Relaxed structures from a DFT study of W substituting for Cu at the (101)[010] symmetric tilt grain boundary in θ-CuAl2

They can include metastable forms and reference structures, such as a clean host or a free molecule. Learned potentials proposed many of the starting structures, and made any amorphous part.

A periodic cell (Al64Cu31W), relaxed in r2SCAN:
96
Lattice="12.0028 0 0 0 12.0028 0 0 0 9.5995" pbc="T T T"
Al 2.109 0.971 0.005
Al 11.03 2.112 0.003
Al 0.977 9.891 0.002
Al 9.89 11.033 0
Cu 6.003 -0.001 1.197
W 12 0 1.197
Cu 3.046 3.043 1.197
Cu 8.956 3.047 1.198
Cu 0.004 6.001 1.196
Cu 6.003 6 1.197
Cu 3.046 8.958 1.197
Cu 8.958 8.958 1.198
Al 3.993 0.983 2.425
Al 9.891 0.971 2.392
Al 6.96 2.039 2.409
Al 0.97 2.11 2.396
Al 5.061 3.966 2.405
Al 11.013 3.996 2.424
Al 2.043 5.043 2.41
Al 8.036 5.06 2.405
Al 3.971 6.943 2.404
Al 9.964 6.958 2.41
Al 0.989 8.011 2.424
Al 6.942 8.033 2.405
Al 11.033 9.892 2.393
Al 5.046 9.96 2.408
Al 2.109 11.026 2.392
Al 8.008 11.011 2.424
Cu 3.011 2.999 3.594
Cu 9.002 3.01 3.595
Cu -0.001 6.002 3.611
Cu 6.001 6 3.603
Cu 3.005 8.988 3.595
Cu 8.991 8.997 3.597
Cu 6.004 12.001 3.612
Cu 12 -0.001 3.663
Al 2.061 0.973 4.809
Al 8.065 0.957 4.786
Al 5.062 2.061 4.807
Al 11.028 2.062 4.816
Al 0.958 3.936 4.784
Al 6.96 3.961 4.793
Al 3.965 5.035 4.797
Al 9.944 5.059 4.81
Al 2.062 6.941 4.809
Al 8.04 6.961 4.797
Al 5.046 8.044 4.794
Al 11.046 8.064 4.787
Al 0.974 9.939 4.809
Al 6.938 9.939 4.808
Al 3.942 11.043 4.783
Al 9.945 11.024 4.814
Cu 6.005 -0.001 5.997
Cu 3.015 3.013 5.998
Cu 8.986 3.014 5.997
Cu 0.001 5.999 5.996
Cu 6.002 6.001 5.997
Cu 3.016 8.988 5.996
Cu 8.988 8.987 5.998
Cu 0.001 12.001 5.998
Al 3.943 0.959 7.209
Al 9.942 0.975 7.187
Al 0.971 2.062 7.181
Al 6.937 2.06 7.186
Al 11.044 3.938 7.205
Al 5.043 3.96 7.196
Al 8.04 5.039 7.199
Al 2.063 5.063 7.183
Al 9.944 6.941 7.185
Al 3.962 6.962 7.2
Al 6.965 8.039 7.198
Al 0.961 8.063 7.203
Al 5.065 9.944 7.185
Al 11.03 9.938 7.185
Al 2.062 11.028 7.181
Al 8.066 11.045 7.213
Cu 0.003 -0.001 8.332
Cu 6 0 8.383
Cu 3.003 3.012 8.398
Cu 8.99 3.005 8.399
Cu 0.002 6.001 8.381
Cu 6.001 6.002 8.391
Cu 3.016 9.002 8.398
Cu 9.004 8.991 8.4
Al 8.007 0.992 9.569
Al 5.049 2.041 9.586
Al 0.988 3.993 9.567
Al 6.94 3.967 9.59
Al 9.964 5.044 9.584
Al 3.971 5.059 9.589
Al 8.035 6.943 9.591
Al 2.042 6.962 9.583
Al 5.064 8.034 9.592
Al 11.018 8.01 9.569
Al 6.958 9.958 9.584
Al 3.995 11.014 9.573

A periodic cell (Al112Cu55W), relaxed in r2SCAN with the first 28 atoms held:
168
Lattice="9.0021 -3.8423 0 6.0014 7.6847 0 0 0 26.5595" pbc="T T T"
Cu 6.043 -1.487 0
Al 4.078 0.1 0
Al 10.079 0.101 0
Al 1.006 0.968 0
Al 7.007 0.969 0
Cu 3.042 2.355 0
Cu 9.043 2.356 0
Al 7.079 3.943 0
Al 13.08 3.943 0
Al 4.006 4.811 0
Al 10.007 4.811 0
Cu 6.042 6.198 0
Al 8.067 -1.391 1.569
Al 5.066 2.451 1.569
Al 11.068 2.452 1.569
Al 8.067 6.294 1.569
Cu 8.968 -3.787 1.955
Cu 5.968 0.055 1.955
Cu 11.969 0.055 1.955
Cu 8.968 3.897 1.955
Cu 8.968 -3.787 24.604
Cu 5.968 0.055 24.604
Cu 11.969 0.055 24.604
Cu 8.968 3.897 24.604
Al 8.067 -1.391 24.991
Al 5.066 2.451 24.991
Al 11.068 2.452 24.991
Al 8.067 6.294 24.991
Al 2.096 1.592 2.366
Al 8.099 1.587 2.364
Al 5.096 5.432 2.364
Al 11.102 5.433 2.362
Al 3.968 0.083 3.495
Al 9.964 0.08 3.497
Al 6.964 3.924 3.493
Al 12.966 3.924 3.499
Cu 8.999 -2.256 3.819
Cu 6.001 1.588 3.807
Cu 11.996 1.59 3.806
Cu 9.002 5.433 3.802
Al 6.961 -0.752 4.171
Al 3.96 3.09 4.16
Al 9.955 3.085 4.17
Al 6.957 6.927 4.17
Al 5.045 5.43 5.346
Al 2.052 1.595 5.353
Al 8.045 1.587 5.361
Al 11.048 5.436 5.354
Cu 3.004 -0.758 5.68
Cu 9.007 -0.76 5.699
Cu 5.999 3.085 5.682
Cu 12.001 3.088 5.685
Al 8.043 -3.102 6.047
Al 5.049 0.744 6.028
Al 11.054 0.742 6.03
Al 8.043 4.585 6.015
Al 6.95 -0.742 7.219
Al 3.956 3.079 7.221
Al 9.953 3.097 7.213
Al 6.966 6.917 7.195
Cu 3.006 0.751 7.545
Cu 9.016 0.75 7.557
Cu 6.004 4.577 7.555
Cu 11.99 4.593 7.564
Al 3.961 -1.589 7.899
Al 9.961 -1.603 7.921
Al 6.969 2.233 7.889
Al 12.957 2.228 7.873
Al 8.035 -3.123 9.066
Al 11.05 0.728 9.097
Al 5.046 0.759 9.076
Al 8.065 4.578 9.062
Cu 9.022 2.243 9.438
Cu 6.02 6.067 9.414
Cu 6.014 -1.589 9.455
Cu 2.988 2.23 9.452
Al 2.052 -0.121 9.712
Al 8.036 -0.084 9.74
Al 5.049 3.729 9.741
Al 11.065 3.75 9.774
Al 3.919 -1.606 10.91
Al 9.908 -1.605 10.907
Al 6.931 2.25 10.912
Al 12.932 2.211 10.865
Cu 6.012 -0.035 11.306
Cu 3.071 3.785 11.303
Cu 9.043 3.778 11.294
Cu 6.054 7.536 11.268
Al 4.007 1.458 11.649
Al 6.894 -2.434 11.685
Al 9.997 1.419 11.666
Al 6.944 5.149 11.659
W 8.954 -2.418 13.286
Al 11.011 -0.941 13.283
Al 4.805 -0.755 13.282
Al 2.011 -0.142 13.279
Al 7.892 -0.098 13.296
Cu 6.008 1.52 13.286
Cu 11.963 1.477 13.282
Al 8.143 2.758 13.282
Al 14.049 2.763 13.282
Al 4.903 3.734 13.282
Al 10.917 3.725 13.294
Cu 8.953 5.274 13.28
Al 6.899 -2.434 14.895
Al 9.996 1.419 14.896
Al 4.003 1.456 14.918
Al 6.949 5.154 14.909
Cu 6.01 -0.033 15.265
Cu 3.069 3.788 15.263
Cu 9.043 3.78 15.269
Cu 6.057 7.535 15.3
Al 3.923 -1.604 15.652
Al 9.903 -1.603 15.657
Al 12.936 2.216 15.7
Al 6.932 2.257 15.65
Al 2.057 -0.125 16.847
Al 8.035 -0.081 16.825
Al 5.048 3.733 16.822
Al 11.069 3.756 16.787
Cu 6.015 -1.586 17.116
Cu 2.987 2.232 17.111
Cu 9.026 2.246 17.124
Cu 6.024 6.066 17.153
Al 8.029 -3.127 17.498
Al 11.054 0.732 17.467
Al 5.04 0.758 17.492
Al 8.062 4.576 17.503
Al 9.957 -1.605 18.64
Al 3.963 -1.59 18.67
Al 6.973 2.233 18.673
Al 12.965 2.233 18.692
Cu 3.001 0.748 19.015
Cu 9.019 0.753 19.004
Cu 6.003 4.574 19.008
Cu 11.989 4.593 19
Al 6.954 -0.742 19.349
Al 3.956 3.078 19.342
Al 9.954 3.102 19.349
Al 6.963 6.917 19.369
Al 8.038 -3.098 20.517
Al 5.045 0.743 20.533
Al 11.054 0.745 20.533
Al 8.039 4.588 20.549
Cu 3.003 -0.757 20.884
Cu 9.01 -0.759 20.863
Cu 6.001 3.085 20.882
Cu 12.002 3.089 20.876
Al 2.05 1.595 21.204
Al 8.044 1.584 21.202
Al 5.042 5.428 21.215
Al 11.048 5.436 21.209
Al 6.966 -0.757 22.391
Al 3.962 3.088 22.399
Al 9.958 3.086 22.39
Al 6.96 6.928 22.392
Cu 9.003 -2.255 22.741
Cu 6 1.585 22.753
Cu 11.996 1.591 22.755
Cu 9.003 5.433 22.76
Al 3.966 0.083 23.069
Al 9.963 0.079 23.068
Al 6.964 3.923 23.074
Al 12.967 3.927 23.064
Al 2.096 1.589 24.196
Al 8.1 1.585 24.199
Al 5.097 5.432 24.198
Al 11.105 5.43 24.199

A periodic cell (Al112Cu55W), relaxed in r2SCAN with the first 28 atoms held:
168
Lattice="9.0021 -3.8423 0 6.0014 7.6847 0 0 0 26.5595" pbc="T T T"
Cu 6.043 -1.487 0
Al 4.078 0.1 0
Al 10.079 0.101 0
Al 1.006 0.968 0
Al 7.007 0.969 0
Cu 3.042 2.355 0
Cu 9.043 2.356 0
Al 7.079 3.943 0
Al 13.08 3.943 0
Al 4.006 4.811 0
Al 10.007 4.811 0
Cu 6.042 6.198 0
Al 8.067 -1.391 1.569
Al 5.066 2.451 1.569
Al 11.068 2.452 1.569
Al 8.067 6.294 1.569
Cu 8.968 -3.787 1.955
Cu 5.968 0.055 1.955
Cu 11.969 0.055 1.955
Cu 8.968 3.897 1.955
Cu 8.968 -3.787 24.604
Cu 5.968 0.055 24.604
Cu 11.969 0.055 24.604
Cu 8.968 3.897 24.604
Al 8.067 -1.391 24.991
Al 5.066 2.451 24.991
Al 11.068 2.452 24.991
Al 8.067 6.294 24.991
Al 2.113 1.579 2.356
Al 8.108 1.584 2.363
Al 5.115 5.424 2.355
Al 11.11 5.429 2.361
Al 3.976 0.078 3.501
Al 9.978 0.077 3.49
Al 6.98 3.921 3.505
Al 12.979 3.919 3.487
Cu 9.022 -2.263 3.807
Cu 6.01 1.587 3.81
Cu 12.022 1.578 3.796
Cu 9.016 5.429 3.811
Al 6.976 -0.763 4.159
Al 3.976 3.083 4.178
Al 9.979 3.08 4.156
Al 6.979 6.92 4.171
Al 8.072 1.577 5.333
Al 11.073 5.418 5.338
Al 2.085 1.576 5.361
Al 5.081 5.421 5.355
Cu 3.03 -0.766 5.696
Cu 9.033 -0.777 5.679
Cu 6.031 3.074 5.7
Cu 12.04 3.062 5.669
Al 8.095 -3.134 6.017
Al 5.086 0.721 6.037
Al 11.089 0.723 6.019
Al 8.079 4.584 6.043
Al 7.004 -0.786 7.217
Al 4.002 3.081 7.237
Al 9.98 3.084 7.157
Al 7.01 6.923 7.253
Cu 9.069 0.753 7.519
Cu 12.065 4.591 7.515
Cu 3.053 0.716 7.586
Cu 6.037 4.588 7.573
Al 4.022 -1.632 7.899
Al 10.026 -1.613 7.87
Al 7.026 2.247 7.888
Al 12.998 2.228 7.888
Al 8.081 -3.102 9.08
Al 5.107 0.729 9.052
Al 8.067 4.564 9.126
Al 11.059 0.758 9.159
Cu 3.121 2.252 9.441
Cu 9.059 2.292 9.438
Cu 6.079 -1.621 9.502
Cu 6.055 6.095 9.462
Al 8.111 0.015 9.625
Al 11.053 3.735 9.576
Al 2.087 -0.124 9.793
Al 5.149 3.729 9.798
Al 10.167 -1.602 10.827
Al 12.966 2.211 10.829
Al 7.091 2.26 10.925
Al 9.922 5.957 10.909
Cu 9.008 -3.81 11.323
Cu 5.981 0.054 11.263
Cu 3.127 3.766 11.362
Al 7.734 -1.553 11.59
Al 9.989 2.52 11.733
Al 6.984 5.318 11.716
Al 3.863 1.338 11.784
W 11.923 4.401 11.977
Al 10.573 -0.411 13.2
Cu 11.89 1.67 13.22
Cu 9.068 5.216 13.217
Al 5.111 -1.026 13.269
Al 1.978 -0.173 13.34
Cu 5.907 1.491 13.292
Al 13.97 2.973 13.288
Al 7.77 3.094 13.303
Al 4.84 3.802 13.347
Cu 9.075 -2.333 13.385
Al 7.917 0.067 13.832
Al 10.926 3.746 14.199
Al 3.851 1.429 14.838
Al 7.018 -2.382 14.877
Al 6.87 5.266 14.901
Al 9.847 1.439 15.04
Cu 11.982 0.004 15.198
Cu 5.916 -0.034 15.306
Cu 6.044 7.636 15.283
Cu 8.848 3.821 15.363
Al 9.937 -1.54 15.636
Al 3.843 -1.543 15.652
Al 6.851 2.25 15.702
Al 12.903 2.28 15.703
Al 8.002 -0.089 16.824
Al 2.01 -0.05 16.81
Al 4.982 3.788 16.793
Al 10.964 3.764 16.896
Cu 5.968 -1.59 17.129
Cu 2.972 2.288 17.104
Cu 8.937 2.276 17.209
Cu 5.964 6.119 17.153
Al 8.017 -3.068 17.493
Al 4.99 0.783 17.481
Al 11.001 0.764 17.488
Al 7.994 4.632 17.549
Al 3.938 -1.569 18.681
Al 9.939 -1.572 18.664
Al 6.903 2.241 18.7
Al 12.931 2.262 18.68
Cu 8.96 0.748 19.032
Cu 2.962 0.771 18.999
Cu 5.958 4.603 19.013
Cu 11.969 4.606 19.018
Al 3.933 3.102 19.328
Al 6.936 6.948 19.348
Al 6.917 -0.743 19.364
Al 9.907 3.101 19.407
Al 8.012 -3.086 20.538
Al 11.021 0.748 20.538
Al 5.011 0.766 20.531
Al 8.002 4.615 20.543
Cu 8.978 -0.752 20.887
Cu 2.975 -0.734 20.88
Cu 5.971 3.101 20.886
Cu 11.979 3.092 20.879
Al 2.024 1.608 21.207
Al 8.014 1.594 21.223
Al 5.022 5.446 21.219
Al 11.02 5.447 21.208
Al 6.939 -0.754 22.397
Al 3.936 3.088 22.395
Al 9.941 3.09 22.396
Al 6.942 6.931 22.395
Cu 8.985 -2.252 22.754
Cu 5.982 1.598 22.762
Cu 11.982 1.593 22.757
Cu 8.986 5.44 22.755
Al 3.953 0.089 23.074
Al 9.952 0.082 23.081
Al 6.951 3.932 23.078
Al 12.952 3.925 23.074
Al 2.089 1.589 24.2
Al 8.091 1.592 24.2
Al 5.088 5.437 24.2
Al 11.091 5.436 24.198

A periodic cell (Al112Cu55W), relaxed in r2SCAN with the first 28 atoms held:
168
Lattice="9.0021 -3.8423 0 6.0014 7.6847 0 0 0 26.5595" pbc="T T T"
Cu 6.043 -1.487 0
Al 4.078 0.1 0
Al 10.079 0.101 0
Al 1.006 0.968 0
Al 7.007 0.969 0
Cu 3.042 2.355 0
Cu 9.043 2.356 0
Al 7.079 3.943 0
Al 13.08 3.943 0
Al 4.006 4.811 0
Al 10.007 4.811 0
Cu 6.042 6.198 0
Al 8.067 -1.391 1.569
Al 5.066 2.451 1.569
Al 11.068 2.452 1.569
Al 8.067 6.294 1.569
Cu 8.968 -3.787 1.955
Cu 5.968 0.055 1.955
Cu 11.969 0.055 1.955
Cu 8.968 3.897 1.955
Cu 8.968 -3.787 24.604
Cu 5.968 0.055 24.604
Cu 11.969 0.055 24.604
Cu 8.968 3.897 24.604
Al 8.067 -1.391 24.991
Al 5.066 2.451 24.991
Al 11.068 2.452 24.991
Al 8.067 6.294 24.991
Al 2.104 1.591 2.36
Al 8.1 1.59 2.365
Al 5.109 5.431 2.357
Al 11.101 5.435 2.36
Al 3.97 0.088 3.497
Al 9.974 0.079 3.484
Al 6.966 3.934 3.508
Al 12.974 3.928 3.482
Cu 9.006 -2.247 3.798
Cu 5.999 1.601 3.803
Cu 12.01 1.595 3.789
Cu 9.007 5.429 3.819
Al 6.968 -0.749 4.156
Al 3.961 3.098 4.167
Al 9.964 3.08 4.173
Al 6.971 6.939 4.168
Al 2.055 1.587 5.343
Al 8.042 1.586 5.339
Al 11.07 5.445 5.335
Al 5.061 5.446 5.358
Cu 9.017 -0.762 5.683
Cu 3.014 -0.744 5.684
Cu 5.995 3.103 5.692
Cu 12.028 3.086 5.665
Al 8.059 -3.108 6.016
Al 11.071 0.737 5.996
Al 5.061 0.758 6.035
Al 8.056 4.594 6.07
Al 6.975 -0.756 7.188
Al 3.947 3.112 7.225
Al 9.986 3.07 7.166
Al 6.975 6.94 7.232
Cu 9.032 0.741 7.527
Cu 12.007 4.603 7.535
Cu 3.026 0.763 7.557
Cu 5.999 4.609 7.582
Al 3.993 -1.575 7.861
Al 9.969 -1.625 7.886
Al 6.966 2.24 7.868
Al 12.943 2.268 7.905
Al 8.027 -3.072 9.12
Al 11.069 0.71 9.082
Al 5.071 0.771 9.126
Al 8.045 4.646 9.069
Cu 6.043 -1.555 9.42
Cu 9.031 2.189 9.388
Cu 3.007 2.243 9.456
Cu 5.978 6.129 9.451
Al 8.047 -0.112 9.712
Al 5.034 3.741 9.747
Al 11.118 3.768 9.699
Al 2.011 -0.039 9.752
Al 9.9 -1.564 10.931
Al 3.947 -1.518 10.857
Al 6.922 2.247 10.925
Al 12.932 2.211 10.945
Cu 6.07 -0.063 11.345
Cu 3.051 3.756 11.341
W 9.081 3.762 11.302
Cu 6.05 7.633 11.345
Al 6.946 -2.435 11.747
Al 3.931 1.35 11.733
Al 6.958 5.239 11.712
Al 9.932 1.332 11.798
Cu 8.967 -2.375 13.316
Al 4.996 -0.984 13.3
Al 11.013 -0.981 13.31
Cu 5.935 1.435 13.339
Cu 11.999 1.44 13.33
Al 7.964 2.812 13.334
Al 14.033 2.836 13.302
Al 10.913 3.696 13.293
Al 4.946 3.701 13.389
Cu 8.947 5.344 13.363
Al 1.932 -0.09 13.455
Al 7.916 -0.137 13.451
Al 6.875 -2.503 14.843
Al 3.931 1.368 14.919
Al 9.946 1.35 14.9
Al 6.933 5.223 14.923
Cu 6.017 -0.084 15.296
Cu 3.05 3.759 15.288
Cu 9.022 3.761 15.291
Cu 5.991 7.625 15.289
Al 3.892 -1.606 15.669
Al 9.918 -1.605 15.666
Al 6.9 2.233 15.685
Al 12.909 2.236 15.672
Al 2.028 -0.09 16.802
Al 8.035 -0.102 16.812
Al 5.045 3.737 16.826
Al 11.037 3.736 16.808
Cu 5.995 -1.616 17.13
Cu 3 2.24 17.145
Cu 9.003 2.231 17.136
Cu 6 6.083 17.135
Al 8.029 -3.096 17.488
Al 5.042 0.735 17.501
Al 11.043 0.746 17.485
Al 8.038 4.582 17.506
Al 3.959 -1.607 18.681
Al 9.959 -1.599 18.678
Al 6.954 2.238 18.677
Al 12.958 2.237 18.679
Cu 2.994 0.737 19.008
Cu 8.995 0.739 19.011
Cu 5.994 4.587 19.017
Cu 11.998 4.58 19.01
Al 6.95 -0.758 19.345
Al 9.957 3.081 19.349
Al 6.953 6.927 19.348
Al 3.955 3.083 19.357
Al 8.041 -3.102 20.531
Al 5.04 0.739 20.538
Al 11.04 0.742 20.536
Al 8.043 4.58 20.53
Cu 2.994 -0.759 20.88
Cu 8.996 -0.76 20.88
Cu 5.998 3.083 20.884
Cu 11.998 3.083 20.883
Al 2.04 1.586 21.211
Al 8.038 1.586 21.212
Al 5.039 5.428 21.212
Al 11.04 5.43 21.211
Al 6.954 -0.758 22.396
Al 3.953 3.083 22.392
Al 9.955 3.083 22.394
Al 6.954 6.922 22.396
Cu 8.997 -2.256 22.753
Cu 5.995 1.587 22.759
Cu 11.997 1.587 22.758
Cu 8.995 5.428 22.755
Al 3.961 0.078 23.072
Al 9.962 0.078 23.073
Al 6.961 3.924 23.071
Al 12.966 3.919 23.069
Al 2.098 1.585 24.198
Al 8.099 1.586 24.198
Al 5.099 5.429 24.203
Al 11.101 5.431 24.196

A periodic cell (Al112Cu55W), relaxed in r2SCAN with the first 28 atoms held:
168
Lattice="9.0021 -3.8423 0 6.0014 7.6847 0 0 0 26.5595" pbc="T T T"
Cu 6.043 -1.487 0
Al 4.078 0.1 0
Al 10.079 0.101 0
Al 1.006 0.968 0
Al 7.007 0.969 0
Cu 3.042 2.355 0
Cu 9.043 2.356 0
Al 7.079 3.943 0
Al 13.08 3.943 0
Al 4.006 4.811 0
Al 10.007 4.811 0
Cu 6.042 6.198 0
Al 8.067 -1.391 1.569
Al 5.066 2.451 1.569
Al 11.068 2.452 1.569
Al 8.067 6.294 1.569
Cu 8.968 -3.787 1.955
Cu 5.968 0.055 1.955
Cu 11.969 0.055 1.955
Cu 8.968 3.897 1.955
Cu 8.968 -3.787 24.604
Cu 5.968 0.055 24.604
Cu 11.969 0.055 24.604
Cu 8.968 3.897 24.604
Al 8.067 -1.391 24.991
Al 5.066 2.451 24.991
Al 11.068 2.452 24.991
Al 8.067 6.294 24.991
Al 2.11 1.58 2.357
Al 8.106 1.585 2.364
Al 5.112 5.425 2.355
Al 11.107 5.43 2.362
Al 3.973 0.079 3.5
Al 9.975 0.076 3.488
Al 6.977 3.922 3.504
Al 12.976 3.918 3.487
Cu 9.018 -2.263 3.807
Cu 6.006 1.588 3.809
Cu 12.019 1.579 3.795
Cu 9.012 5.429 3.811
Al 6.97 -0.764 4.159
Al 3.972 3.083 4.177
Al 9.976 3.08 4.155
Al 6.975 6.92 4.171
Al 8.066 1.578 5.33
Al 11.065 5.42 5.34
Al 2.079 1.577 5.359
Al 5.075 5.422 5.355
Cu 3.022 -0.765 5.696
Cu 9.025 -0.778 5.678
Cu 6.025 3.078 5.697
Cu 12.035 3.064 5.67
Al 8.089 -3.134 6.02
Al 5.075 0.726 6.034
Al 11.08 0.724 6.015
Al 8.073 4.586 6.044
Al 6.991 -0.784 7.212
Al 3.994 3.083 7.231
Al 9.973 3.082 7.153
Al 7.005 6.924 7.259
Cu 9.054 0.749 7.517
Cu 12.056 4.594 7.518
Cu 3.038 0.719 7.585
Cu 6.031 4.589 7.575
Al 4.007 -1.628 7.902
Al 10.007 -1.615 7.87
Al 7.014 2.249 7.882
Al 12.992 2.231 7.889
Al 5.089 0.739 9.038
Al 8.063 -3.102 9.097
Al 11.046 0.766 9.14
Al 8.06 4.563 9.133
Cu 3.098 2.26 9.434
Cu 9.042 2.292 9.425
Cu 6.06 -1.614 9.501
Cu 6.06 6.097 9.466
Al 8.081 0.027 9.629
Al 11.025 3.753 9.577
Al 2.083 -0.109 9.811
Al 5.131 3.735 9.793
Al 10.129 -1.569 10.82
Al 12.978 2.222 10.811
Al 7.082 2.295 10.94
Al 9.901 5.937 10.928
Cu 5.967 0.073 11.24
Cu 9.008 -3.811 11.33
Cu 3.095 3.809 11.333
Al 7.703 -1.55 11.6
Al 10.15 2.284 11.648
Al 7.001 5.279 11.733
Al 3.906 1.38 11.759
W 11.929 4.376 11.978
Al 5.13 -1.031 13.253
Al 10.988 -0.837 13.289
Al 1.973 -0.146 13.321
Cu 5.984 1.481 13.282
Cu 11.918 1.579 13.273
Al 8.027 2.92 13.293
Al 13.973 2.947 13.287
Al 4.905 3.777 13.332
Cu 9.057 5.235 13.25
Cu 9.057 -2.318 13.392
Al 7.99 0.006 13.851
Al 10.891 3.678 14.152
Al 6.981 -2.427 14.856
Al 3.913 1.435 14.863
Al 6.889 5.243 14.87
Al 9.893 1.362 15.023
Cu 5.935 -0.043 15.294
Cu 3.032 3.839 15.27
Cu 6.051 7.627 15.278
Cu 8.864 3.827 15.378
Al 3.86 -1.542 15.643
Al 9.913 -1.552 15.69
Al 6.869 2.255 15.658
Al 12.921 2.278 15.713
Al 2.025 -0.057 16.813
Al 7.993 -0.069 16.829
Al 5.018 3.775 16.816
Al 10.98 3.761 16.878
Cu 5.974 -1.591 17.123
Cu 2.983 2.278 17.132
Cu 8.954 2.266 17.196
Cu 5.985 6.115 17.15
Al 8.022 -3.072 17.484
Al 5.006 0.776 17.483
Al 11.013 0.765 17.512
Al 8.008 4.628 17.552
Al 3.947 -1.57 18.682
Al 9.943 -1.578 18.675
Al 6.916 2.243 18.694
Al 12.947 2.267 18.68
Cu 8.967 0.749 19.033
Cu 2.975 0.766 19.009
Cu 5.97 4.602 19.016
Cu 11.976 4.607 19.013
Al 3.942 3.101 19.346
Al 6.947 6.945 19.349
Al 6.922 -0.743 19.362
Al 9.919 3.1 19.396
Al 8.02 -3.089 20.535
Al 5.021 0.761 20.539
Al 11.024 0.75 20.541
Al 8.014 4.611 20.543
Cu 8.982 -0.753 20.886
Cu 2.981 -0.738 20.884
Cu 5.98 3.098 20.887
Cu 11.987 3.092 20.876
Al 2.028 1.604 21.213
Al 8.019 1.594 21.224
Al 5.028 5.444 21.22
Al 11.027 5.445 21.208
Al 6.942 -0.753 22.397
Al 3.941 3.09 22.394
Al 9.947 3.09 22.395
Al 6.946 6.93 22.397
Cu 8.987 -2.253 22.754
Cu 5.985 1.599 22.764
Cu 11.986 1.594 22.757
Cu 8.991 5.438 22.756
Al 3.955 0.089 23.077
Al 9.954 0.082 23.081
Al 6.953 3.933 23.078
Al 12.954 3.925 23.073
Al 2.091 1.589 24.201
Al 8.093 1.591 24.2
Al 5.09 5.436 24.2
Al 11.093 5.435 24.199
